Relaxed surfaces of AlN (F-43m)

Miller indices refer to the conventional cell with roughly a = 4.4 Å. A slab's termination, or an adsorbate's site, needn't be the most stable one. Unless it was free, the lattice is the bulk crystal's, which may come from another functional.

A (110) slab (10 Al and 10 N atoms), relaxed in r2SCAN:
20
Lattice="3.0901 0 0 0 4.37 0 0 0 27.8253" pbc="T T F"
N 1.545 1.034 6.982
Al 0 0.169 7.156
Al 1.545 2.174 8.458
N 0 3.251 8.497
N 1.545 1.084 10.047
Al 0 4.36 10.063
Al 1.545 2.17 11.591
N 0 3.263 11.597
N 1.545 1.08 13.14
Al 0 4.358 13.142
Al 1.545 2.173 14.683
N 0 3.265 14.685
N 1.545 1.078 16.228
Al 0 4.355 16.234
Al 1.545 2.175 17.762
N 0 3.269 17.778
N 1.545 1.066 19.328
Al 0 4.359 19.367
Al 1.545 2.354 20.67
N 0 3.219 20.843

A (331) slab (15 Al and 15 N atoms), relaxed in r2SCAN with the first 12 atoms held:
30
Lattice="3.0901 0 0 1.545 6.7346 0 0 0 28.2063" pbc="T T F"
Al 1.545 3.19 11.221
N 0 0 11.973
Al 3.09 5.671 12.223
N 1.545 2.481 12.975
Al 3.09 1.418 13.226
N 3.09 4.962 13.978
Al 1.545 3.899 14.228
N 3.09 0.709 14.98
Al 3.09 6.38 15.231
N 1.545 3.19 15.983
Al 3.09 2.127 16.234
N 3.09 5.671 16.985
N 1.545 0.969 7.032
Al 3.09 0.187 7.391
Al 1.545 2.506 8.101
N 3.09 3.485 8.101
N 1.545 5.995 9.002
Al 3.09 4.933 9.211
N 1.545 1.768 9.993
Al 3.09 0.729 10.214
N 3.09 4.253 11.019
Al 1.545 4.6 17.205
N 3.09 1.428 18.006
Al 1.545 0.374 18.187
N 1.545 3.899 19.015
Al 3.09 2.835 19.298
N 3.09 6.357 20.02
Al 1.545 5.351 20.143
N 3.09 2.059 20.987
Al 1.545 1.181 21.095
